Relaxed structures from a DFT study of an ordered monolayer of the phosphonic acid C12H24F3O3P (R-PO(OH)2 → RPO3H* + H*, R = 12,12,12-trifluorododecyl, H* on a surface anion) on bare monoclinic WO3(001)

They can include metastable forms, forms that only their symmetry keeps from distorting, and reference structures, such as a clean host or a free molecule. Many lattices were held, and may come from another functional. Learned potentials proposed many of the starting structures, and made any amorphous part.

A slab (24 C, 6 F, 48 H, 54 O, 2 P and 16 W atoms), relaxed in rev-vdW-DF2 with the first 32 atoms held:
150
Lattice="5.1873 5.2081 0 -5.2289 5.2081 0 0 0 54" pbc="T T F"
O -1.098 1.441 1.007
O -0.805 6.32 1
O -2.29 4.812 2.746
O 2.88 4.854 2.699
W -1.08 6.256 2.661
W 4.048 6.331 2.661
O -4.856 5.127 2.781
O -2.564 7.489 2.782
O 0.109 2.528 3.24
O 0.368 5.108 3.168
O 2.628 7.508 3.171
O 0.051 7.768 3.194
W 1.564 3.659 3.407
W -3.744 3.763 3.408
O 4.067 5.947 4.964
O -1.424 6.228 4.975
O 1.916 3.687 5.095
O -3.694 4.072 5.104
W -1.072 1.102 6.664
O 0.459 2.131 6.727
O -2.209 2.538 6.728
O 0.05 4.708 6.725
W -1.014 6.202 6.665
O 0.395 7.387 6.666
O 2.626 5.152 7.223
O -2.19 7.699 7.233
O -0.018 9.959 7.222
W 1.601 3.622 7.293
W -3.709 3.694 7.293
O -2.533 5.107 7.284
O -0.984 1.367 8.868
O -0.675 6.237 8.857
O 1.211 3.564 9.013
O 1.497 8.457 9.001
O 3.145 4.637 10.547
O -2.028 4.594 10.62
W -1 6.151 10.6
W 4.208 6.163 10.597
O -4.627 5.136 10.661
O -2.547 7.235 10.683
W 1.606 3.567 11.15
O 0.581 5.15 11.064
O 2.662 7.225 11.089
O 0.02 7.744 11.13
W 1.581 8.764 11.148
O 0.086 2.497 11.2
O 4.198 5.822 12.776
O -1.233 6.028 12.789
O 1.988 3.62 12.876
O -3.5 3.888 12.885
W -0.89 0.947 14.52
O 0.703 1.925 14.531
W -0.891 6.124 14.53
O 0.663 7.153 14.471
O -1.942 2.482 14.576
O 0.129 4.51 14.682
O -1.933 7.675 14.872
O 0.077 9.733 14.943
W -3.537 3.546 15.021
W 1.712 3.521 15.034
O 2.722 5.096 15.032
O -2.458 5.065 15.084
O -0.72 1.176 16.682
O -0.58 6.2 16.691
O 1.583 3.308 16.8
O 1.68 8.372 16.763
H 2.846 3.951 17.547
H -3.051 7.198 17.491
H -2.337 3.875 17.552
H 2.083 7.147 17.58
O 3.681 4.283 18.013
P -1.308 5.793 17.96
P 3.863 5.849 17.97
O -1.57 4.248 18.1
O -2.731 6.457 18.1
O 2.432 6.445 18.233
H -4.176 4.525 19.11
H 0.376 1.804 19.157
H 1.008 4.51 19.157
H 0.307 7.008 19.213
C -0.307 0.98 19.418
C -0.362 6.166 19.448
C -4.768 4.961 19.931
C 0.419 4.953 19.977
H -0.996 1.358 20.194
H -1.087 6.522 20.2
H -0.304 9.393 20.237
H -0.299 4.177 20.294
H -2.529 3.616 20.737
H 2.671 3.625 20.754
H -3.133 6.074 20.808
H 2.056 6.078 20.833
C -3.848 5.285 21.106
C 1.348 5.288 21.14
C -3.092 4.046 21.589
C 2.113 4.051 21.613
H 1.389 3.27 21.919
H -4.439 5.709 21.941
H 1.364 8.478 21.892
H 0.764 5.708 21.983
H -0.867 2.601 22.395
H -1.391 5.077 22.447
H -0.883 7.808 22.402
H 3.825 5.076 22.457
C -2.137 4.317 22.75
C 3.079 4.318 22.765
C -1.417 3.061 23.24
C -1.431 8.267 23.25
H -2.168 2.31 23.555
H -2.698 4.767 23.593
H 2.526 4.769 23.614
H -2.183 7.516 23.564
H 0.773 1.56 24.11
H 0.326 4.045 24.065
H 0.758 6.759 24.122
H 0.316 9.244 24.073
C -0.45 3.326 24.393
C -0.462 8.528 24.402
C 0.22 2.061 24.93
C 0.205 7.262 24.94
H -0.993 3.826 25.217
H -1.003 9.03 25.226
H -0.558 1.341 25.251
H -0.575 6.544 25.261
H 1.971 3.024 25.766
H 1.956 8.225 25.776
H -2.852 5.749 25.872
H 2.359 5.742 25.889
C 1.173 2.331 26.095
C 1.157 7.533 26.106
C -3.429 6.265 26.662
C 1.782 6.26 26.678
H 0.63 2.859 26.901
H 0.613 8.064 26.91
H -4.226 5.569 26.976
H 0.985 5.566 26.994
H -1.641 1.99 27.563
F -1.244 4.552 27.602
F 3.97 4.553 27.62
H -1.663 7.198 27.552
C -2.515 6.567 27.852
C 2.696 6.567 27.867
C -1.95 5.334 28.501
C 3.265 5.337 28.518
H -3.061 7.116 28.637
H 2.149 7.117 28.65
F -2.919 4.522 29.025
F 2.299 4.525 29.047
F -1.083 5.628 29.511
F 4.134 5.638 29.525

A slab (24 C, 6 F, 48 H, 54 O, 2 P and 16 W atoms), relaxed in rev-vdW-DF2 with the first 32 atoms held:
150
Lattice="5.1873 5.2081 0 -5.2289 5.2081 0 0 0 54" pbc="T T F"
O -1.098 1.441 1.007
O -0.805 6.32 1
O -2.29 4.812 2.746
O 2.88 4.854 2.699
W -1.08 6.256 2.661
W 4.048 6.331 2.661
O -4.856 5.127 2.781
O -2.564 7.489 2.782
O 0.109 2.528 3.24
O 0.368 5.108 3.168
O 2.628 7.508 3.171
O 0.051 7.768 3.194
W 1.564 3.659 3.407
W -3.744 3.763 3.408
O 4.067 5.947 4.964
O -1.424 6.228 4.975
O 1.916 3.687 5.095
O -3.694 4.072 5.104
W -1.072 1.102 6.664
O 0.459 2.131 6.727
O -2.209 2.538 6.728
O 0.05 4.708 6.725
W -1.014 6.202 6.665
O 0.395 7.387 6.666
O 2.626 5.152 7.223
O -2.19 7.699 7.233
O -0.018 9.959 7.222
W 1.601 3.622 7.293
W -3.709 3.694 7.293
O -2.533 5.107 7.284
O -0.984 1.367 8.868
O -0.675 6.237 8.857
O 1.209 3.566 9.013
O 1.5 8.453 9
O 3.145 4.635 10.547
O -2.027 4.592 10.619
W -1.013 6.16 10.598
W 4.219 6.155 10.595
O -4.622 5.132 10.654
O -2.552 7.236 10.675
W 1.597 3.58 11.15
O 0.578 5.154 11.069
O 2.665 7.22 11.093
O 0.02 7.744 11.128
W 1.589 8.753 11.146
O 0.086 2.495 11.199
O 4.204 5.816 12.772
O -1.237 6.029 12.786
O 1.99 3.618 12.874
O -3.499 3.888 12.882
W -0.886 0.943 14.517
O 0.706 1.921 14.527
W -0.889 6.119 14.526
O 0.663 7.15 14.463
O -1.94 2.478 14.57
O 0.131 4.505 14.674
O -1.931 7.67 14.872
O 0.078 9.728 14.94
W -3.536 3.541 15.016
W 1.716 3.518 15.032
O 2.724 5.092 15.028
O -2.455 5.06 15.083
O -0.715 1.173 16.678
O -0.57 6.195 16.686
O 1.583 3.307 16.798
O 1.68 8.364 16.757
H -2.336 3.87 17.537
H 2.845 3.95 17.538
H -3.036 7.194 17.49
H 2.092 7.147 17.578
O 3.68 4.281 18.005
P -1.297 5.782 17.955
P 3.87 5.845 17.966
O -1.567 4.239 18.085
O -2.714 6.458 18.103
O 2.445 6.452 18.237
H -4.169 4.506 19.09
H 1.03 4.49 19.126
H 0.391 1.786 19.158
H 0.319 6.984 19.222
C -0.294 0.963 19.415
C -0.346 6.136 19.445
C -4.759 4.936 19.916
C 0.44 4.917 19.953
H -0.98 1.337 20.195
H -1.071 6.477 20.205
H -0.298 9.368 20.214
H -0.275 4.133 20.256
H -2.524 3.573 20.702
H 2.693 3.579 20.717
H -3.119 6.033 20.806
H 2.075 6.03 20.83
C -3.836 5.242 21.094
C 1.367 5.235 21.123
C -3.085 3.994 21.56
C 2.131 3.991 21.58
H 1.407 3.205 21.872
H -4.426 5.657 21.935
H 1.368 8.425 21.852
H 0.78 5.641 21.971
H -0.851 2.541 22.346
H -1.384 5.011 22.434
H 3.837 5.009 22.446
H -0.86 7.746 22.36
C -2.129 4.246 22.724
C 3.092 4.244 22.74
C -1.408 2.983 23.196
C -1.416 8.189 23.211
H -2.158 2.224 23.493
H -2.167 7.43 23.508
H -2.691 4.682 23.575
H 2.533 4.682 23.592
H 0.323 3.964 24.049
H 0.791 1.483 24.057
H 0.78 6.686 24.073
H 0.316 9.168 24.063
C -0.449 3.234 24.36
C -0.458 8.439 24.374
C 0.228 1.966 24.88
C 0.217 7.17 24.896
H -0.547 1.234 25.184
H -1.002 3.716 25.188
H -0.558 6.44 25.201
H -1.009 8.922 25.202
H 1.966 2.929 25.743
H -2.84 5.657 25.824
H 2.379 5.655 25.84
H 1.956 8.134 25.757
C 1.169 2.227 26.056
C 1.159 7.433 26.072
C -3.429 6.158 26.614
C 1.79 6.156 26.63
H 0.615 2.742 26.864
H -4.224 5.453 26.912
H 0.994 5.451 26.926
H 0.605 7.948 26.879
H -1.647 1.88 27.549
H -1.677 7.09 27.532
F -1.254 4.441 27.559
F 3.971 4.443 27.573
C 2.688 6.449 27.833
C -2.53 6.452 27.818
C -1.966 5.216 28.459
C 3.251 5.212 28.473
H -3.086 6.991 28.602
H 2.131 6.987 28.618
F -2.937 4.399 28.973
F 2.279 4.391 28.977
F -1.105 5.503 29.477
F 4.106 5.497 29.497

A slab (24 C, 6 F, 48 H, 54 O, 2 P and 16 W atoms), relaxed in rev-vdW-DF2 with the first 32 atoms held:
150
Lattice="5.1873 5.2081 0 -5.2289 5.2081 0 0 0 54" pbc="T T F"
O -1.098 1.441 1.007
O -0.805 6.32 1
O -2.29 4.812 2.746
O 2.88 4.854 2.699
W -1.08 6.256 2.661
W 4.048 6.331 2.661
O -4.856 5.127 2.781
O -2.564 7.489 2.782
O 0.109 2.528 3.24
O 0.368 5.108 3.168
O 2.628 7.508 3.171
O 0.051 7.768 3.194
W 1.564 3.659 3.407
W -3.744 3.763 3.408
O 4.067 5.947 4.964
O -1.424 6.228 4.975
O 1.916 3.687 5.095
O -3.694 4.072 5.104
W -1.072 1.102 6.664
O 0.459 2.131 6.727
O -2.209 2.538 6.728
O 0.05 4.708 6.725
W -1.014 6.202 6.665
O 0.395 7.387 6.666
O 2.626 5.152 7.223
O -2.19 7.699 7.233
O -0.018 9.959 7.222
W 1.601 3.622 7.293
W -3.709 3.694 7.293
O -2.533 5.107 7.284
O -0.984 1.367 8.868
O -0.675 6.237 8.857
O 1.21 3.577 9.014
O 1.508 8.462 9.002
O -2.026 4.606 10.642
O 3.144 4.643 10.569
W -1.017 6.183 10.598
W 4.223 6.163 10.596
O -4.623 5.141 10.661
O -2.559 7.25 10.664
O 0.572 5.165 11.081
O 2.664 7.223 11.1
O 0.017 7.76 11.11
O 0.076 2.507 11.19
W 1.589 3.594 11.154
W 1.597 8.76 11.157
O 4.225 5.833 12.792
O -1.239 6.093 12.784
O 1.963 3.603 12.883
O -3.512 3.877 12.892
W -0.866 0.888 14.544
W -0.916 6.159 14.529
O 0.658 7.164 14.516
O 0.695 1.927 14.593
O -1.931 2.476 14.627
O 0.112 4.535 14.664
O -1.956 7.698 14.901
W 1.677 3.542 15.045
O -2.455 5.074 15.045
O 2.706 5.102 15.001
O 0.094 9.728 14.964
W -3.475 3.509 15.055
O -0.828 1.149 16.707
O -0.626 6.221 16.696
O 1.528 3.395 16.822
O 1.692 8.464 16.818
H -3.227 7.169 17.395
H 0.382 9.213 17.559
H -2.237 3.825 17.667
H 2.125 4.575 17.694
O -2.985 6.258 17.769
P -1.461 5.86 17.909
P 4.07 5.624 18.002
O -0.446 9.423 18.091
O -1.535 4.317 18.212
O 2.556 5.297 18.271
H -0.042 2.267 19.008
H 0.012 7.305 19.1
C -0.644 1.438 19.417
C -0.779 6.609 19.412
H 2.643 7.682 19.531
H -2.432 7.996 19.507
H -0.307 5.806 20.004
H 0.02 0.829 20.056
C -1.832 1.988 20.217
C -1.881 7.338 20.198
H -2.619 6.602 20.568
H 2.802 6.365 20.686
H -0.713 3.733 20.838
H -0.652 8.933 20.993
H -3.135 4.262 21.062
H 2.118 4.293 21.157
C -1.407 2.996 21.284
C -1.403 8.207 21.36
C -2.612 3.723 21.878
C 2.633 3.74 21.968
H -0.839 2.483 22.087
H -0.895 7.596 22.132
H 1.895 3 22.335
H 1.848 8.188 22.26
H -1.531 5.446 22.626
H 3.713 5.452 22.745
H -3.997 5.975 22.721
H 1.24 5.974 22.777
C -2.267 4.705 22.995
C 2.968 4.712 23.097
C -3.495 5.428 23.545
C 1.727 5.44 23.618
H -1.761 4.164 23.82
H 3.453 4.167 23.931
H -4.231 4.679 23.898
H 0.986 4.694 23.966
H -2.454 7.158 24.332
H 0.302 2.443 24.43
H 2.741 7.19 24.391
H 0.268 7.668 24.472
C -3.178 6.398 24.683
C 2.023 6.426 24.747
C 0.81 1.884 25.242
C 0.771 7.117 25.292
H -2.667 5.851 25.498
H 0.081 1.119 25.577
H 2.533 5.895 25.573
H 0.045 6.351 25.626
H 1.822 3.615 26.063
H -3.417 3.65 26.106
H -0.656 4.064 26.177
H -0.704 9.305 26.237
C 1.114 2.834 26.4
C 1.068 8.073 26.447
C -0.144 3.489 26.971
C -0.189 8.724 27.024
H 1.636 2.282 27.204
H -0.849 2.708 27.3
H 1.596 7.527 27.251
H -0.894 7.941 27.352
H 0.813 5.258 27.83
H -4.407 5.274 27.888
F -1.842 5.674 27.892
F 3.361 5.713 27.977
C 0.179 4.413 28.147
C 0.143 9.639 28.204
C -1.045 4.992 28.799
H 0.733 3.873 28.933
C 4.158 5.016 28.87
H 0.7 9.091 28.982
F -1.846 4.036 29.359
F 3.351 4.063 29.429
F -0.738 5.887 29.781
F 4.483 5.898 29.858

A slab (12 C, 3 F, 24 H, 51 O, 1 P and 16 W atoms), relaxed in rev-vdW-DF2 with the first 32 atoms held:
107
Lattice="5.1873 5.2081 0 -5.2289 5.2081 0 0 0 54" pbc="T T F"
O -1.098 1.441 1.007
O -0.805 6.32 1
O -2.29 4.812 2.746
O 2.88 4.854 2.699
W -1.08 6.256 2.661
W 4.048 6.331 2.661
O -4.856 5.127 2.781
O -2.564 7.489 2.782
O 0.109 2.528 3.24
O 0.368 5.108 3.168
O 2.628 7.508 3.171
O 0.051 7.768 3.194
W 1.564 3.659 3.407
W -3.744 3.763 3.408
O 4.067 5.947 4.964
O -1.424 6.228 4.975
O 1.916 3.687 5.095
O -3.694 4.072 5.104
W -1.072 1.102 6.664
O 0.459 2.131 6.727
O -2.209 2.538 6.728
O 0.05 4.708 6.725
W -1.014 6.202 6.665
O 0.395 7.387 6.666
O 2.626 5.152 7.223
O -2.19 7.699 7.233
O -0.018 9.959 7.222
W 1.601 3.622 7.293
W -3.709 3.694 7.293
O -2.533 5.107 7.284
O -0.984 1.367 8.868
O -0.675 6.237 8.857
O 1.196 3.593 9.012
O 1.492 8.465 9.004
O -2.053 4.61 10.63
O 3.113 4.656 10.563
W -1.052 6.185 10.58
W 4.211 6.165 10.598
O -2.57 7.267 10.623
O -4.645 5.126 10.684
O 0.527 5.157 11.134
O 2.659 7.23 11.095
O 0.007 7.739 11.141
O 0.077 2.494 11.204
W 1.573 3.608 11.174
W 1.577 8.753 11.181
O -1.416 6.112 12.747
O 4.175 5.82 12.786
O 1.993 3.58 12.892
O -3.499 3.857 12.918
W -1.001 6.111 14.446
O 0.641 1.96 14.516
W 4.304 6.072 14.541
O -2.015 2.42 14.645
O 0.082 4.577 14.634
O 0.53 7.152 14.576
O 0.107 9.735 14.939
O 2.718 5.045 15.043
W 1.652 3.513 15.11
O -2.008 7.593 15.103
W 1.681 8.684 15.134
O -2.418 5.029 15.21
O -0.726 1.127 16.638
O 1.301 3.439 16.816
O 1.589 8.324 16.844
H -1.263 8.66 17.742
H 2.186 7.27 17.897
H 0.396 2.915 18.03
P -0.991 1.234 18.125
O 2.669 6.583 18.464
H -1.776 6.158 18.601
O -0.236 2.495 18.701
H -4.62 4.853 18.777
C -1.323 8.95 18.806
H 2.843 3.956 19.015
C 4.736 5.01 19.046
H 0.188 7.519 19.422
C -1.75 6.561 19.635
C -0.848 7.796 19.691
H -2.509 3.879 19.784
H -2.786 6.862 19.877
H 4.716 5.3 20.113
H -0.32 5.061 20.266
C -1.293 5.468 20.605
H -0.801 8.149 20.74
C -2.288 4.321 20.774
H 2.145 6.895 20.879
H -3.243 4.723 21.164
H -0.812 2.847 21.309
H -1.105 5.924 21.597
C -1.771 3.225 21.708
H 1.901 4.556 21.655
C 2.448 7.259 21.876
H 4.021 5.816 22.226
F 1.54 2.016 22.252
H 1.521 7.607 22.373
H -1.54 3.662 22.698
C 2.134 4.862 22.691
C 3.043 6.093 22.669
H -1.504 8.6 22.946
H 1.17 5.115 23.167
C 2.781 3.69 23.433
C 1.914 2.46 23.497
H 3.267 6.414 23.703
F -2.673 6.618 24.103
F 0.756 2.668 24.198
H 3.023 3.965 24.473

A slab (12 C, 3 F, 24 H, 51 O, 1 P and 16 W atoms), relaxed in rev-vdW-DF2 with the first 32 atoms held:
107
Lattice="5.1873 5.2081 0 -5.2289 5.2081 0 0 0 54" pbc="T T F"
O -1.098 1.441 1.007
O -0.805 6.32 1
O -2.29 4.812 2.746
O 2.88 4.854 2.699
W -1.08 6.256 2.661
W 4.048 6.331 2.661
O -4.856 5.127 2.781
O -2.564 7.489 2.782
O 0.109 2.528 3.24
O 0.368 5.108 3.168
O 2.628 7.508 3.171
O 0.051 7.768 3.194
W 1.564 3.659 3.407
W -3.744 3.763 3.408
O 4.067 5.947 4.964
O -1.424 6.228 4.975
O 1.916 3.687 5.095
O -3.694 4.072 5.104
W -1.072 1.102 6.664
O 0.459 2.131 6.727
O -2.209 2.538 6.728
O 0.05 4.708 6.725
W -1.014 6.202 6.665
O 0.395 7.387 6.666
O 2.626 5.152 7.223
O -2.19 7.699 7.233
O -0.018 9.959 7.222
W 1.601 3.622 7.293
W -3.709 3.694 7.293
O -2.533 5.107 7.284
O -0.984 1.367 8.868
O -0.675 6.237 8.857
O 1.196 3.593 9.012
O 1.492 8.465 9.004
O -2.054 4.609 10.631
O 3.113 4.655 10.564
W -1.053 6.184 10.579
W 4.211 6.164 10.598
O -2.569 7.266 10.623
O -4.646 5.125 10.685
O 0.527 5.156 11.134
O 2.659 7.228 11.095
O 0.006 7.738 11.141
O 0.076 2.493 11.204
W 1.573 3.607 11.174
W 1.576 8.751 11.182
O -1.416 6.11 12.749
O 4.173 5.82 12.789
O 1.992 3.579 12.891
O -3.5 3.854 12.919
W -1.003 6.11 14.448
O 0.64 1.96 14.519
W 4.304 6.069 14.544
O -2.017 2.417 14.65
O 0.082 4.575 14.638
O 0.529 7.151 14.579
O 0.106 9.732 14.94
O 2.717 5.042 15.044
W 1.65 3.512 15.115
O -2.009 7.591 15.105
W 1.681 8.682 15.137
O -2.42 5.027 15.211
O -0.725 1.121 16.642
O 1.302 3.438 16.821
O 1.588 8.324 16.847
H -1.264 8.655 17.751
H 2.187 7.269 17.901
H 0.396 2.912 18.034
P -0.99 1.23 18.129
O 2.669 6.581 18.468
H -1.774 6.154 18.614
O -0.236 2.491 18.704
H -4.62 4.85 18.783
C -1.323 8.946 18.815
H 2.844 3.952 19.024
C 4.736 5.007 19.053
H 0.19 7.517 19.431
C -1.747 6.557 19.647
C -0.846 7.793 19.7
H -2.505 3.874 19.8
H -2.783 6.858 19.891
H 4.715 5.299 20.119
H -0.316 5.058 20.278
C -1.288 5.465 20.618
H -0.798 8.147 20.749
C -2.282 4.317 20.789
H 2.152 6.89 20.896
H -3.237 4.718 21.18
H -0.806 2.842 21.32
H -1.099 5.922 21.609
C -1.763 3.221 21.722
H 1.911 4.551 21.676
C 2.456 7.255 21.893
H 4.031 5.815 22.242
F 1.549 2.014 22.277
H 1.529 7.603 22.39
H -1.53 3.659 22.711
C 2.146 4.857 22.711
C 3.053 6.09 22.686
H -1.488 8.597 22.959
H 1.183 5.109 23.189
C 1.935 2.455 23.52
C 2.799 3.687 23.451
H 3.279 6.413 23.719
F -2.646 6.612 24.116
F 0.783 2.66 24.233
H 3.045 3.962 24.489

A slab (12 C, 3 F, 24 H, 51 O, 1 P and 16 W atoms), relaxed in rev-vdW-DF2 with the first 32 atoms held:
107
Lattice="5.1873 5.2081 0 -5.2289 5.2081 0 0 0 54" pbc="T T F"
O -1.098 1.441 1.007
O -0.805 6.32 1
O -2.29 4.812 2.746
O 2.88 4.854 2.699
W -1.08 6.256 2.661
W 4.048 6.331 2.661
O -4.856 5.127 2.781
O -2.564 7.489 2.782
O 0.109 2.528 3.24
O 0.368 5.108 3.168
O 2.628 7.508 3.171
O 0.051 7.768 3.194
W 1.564 3.659 3.407
W -3.744 3.763 3.408
O 4.067 5.947 4.964
O -1.424 6.228 4.975
O 1.916 3.687 5.095
O -3.694 4.072 5.104
W -1.072 1.102 6.664
O 0.459 2.131 6.727
O -2.209 2.538 6.728
O 0.05 4.708 6.725
W -1.014 6.202 6.665
O 0.395 7.387 6.666
O 2.626 5.152 7.223
O -2.19 7.699 7.233
O -0.018 9.959 7.222
W 1.601 3.622 7.293
W -3.709 3.694 7.293
O -2.533 5.107 7.284
O -0.984 1.367 8.868
O -0.675 6.237 8.857
O 1.225 3.547 9.017
O 1.514 8.467 9.004
O 3.147 4.633 10.557
W -0.965 6.16 10.607
W 4.214 6.151 10.582
O -2.017 4.605 10.662
O -4.62 5.134 10.666
O -2.53 7.234 10.736
O 0.599 5.146 11.041
O 2.683 7.227 11.117
O 0.039 7.745 11.123
O 0.088 2.482 11.216
W 1.61 3.549 11.18
W -3.579 3.564 11.186
O 4.213 5.739 12.754
O -1.141 6.016 12.811
O 1.943 3.644 12.911
O -3.521 3.875 12.924
W 4.296 6.092 14.466
W -0.856 6.109 14.562
O 0.663 7.204 14.571
O 0.65 1.915 14.652
O -1.93 2.415 14.689
O 0.188 4.539 14.779
O -1.95 7.663 14.838
O -2.413 5.046 15.077
O 0.108 9.805 15.128
W -3.502 3.537 15.167
W 1.751 3.495 15.152
O 2.8 5.089 15.167
O -0.67 6.281 16.678
O 1.604 3.23 16.872
O 1.785 8.442 16.886
H -2.189 3.965 17.803
H -2.873 7.368 17.848
H 1.731 5.68 17.961
P -1.155 5.924 18.07
O -1.413 4.385 18.289
O -2.495 6.657 18.457
H 4.181 5.23 18.744
C 1.429 5.587 19.019
H 0.28 7.445 19.104
H 1.254 4.512 19.2
C 0.121 6.36 19.243
H 2.796 7.139 19.664
H -3.886 4.535 19.798
C 3.828 5.231 19.795
C 2.564 6.086 19.912
H 3.573 4.182 20.036
H -0.278 6.21 20.26
H 0.136 1.483 20.366
C -0.231 0.498 20.715
H -1.579 4.05 20.845
C -4.285 4.731 20.812
H 2.229 6.089 20.968
H 0.534 8.97 21.203
H -2.797 6.213 21.309
H -0.639 0.663 21.731
H 0.74 3.763 21.724
C -3.161 5.249 21.711
C -1.983 4.282 21.848
H -2.34 3.318 22.26
H -0.569 5.835 22.386
F 3.243 3.341 22.455
C -0.859 4.824 22.735
H -3.57 5.472 22.715
C 0.378 3.922 22.756
H 0.109 2.926 23.149
H 1.826 5.494 23.19
C 1.502 4.524 23.603
C 2.73 3.655 23.691
H -1.235 4.966 23.765
F -2.741 7.673 24.323
F 3.743 4.269 24.381
H 1.166 4.703 24.637
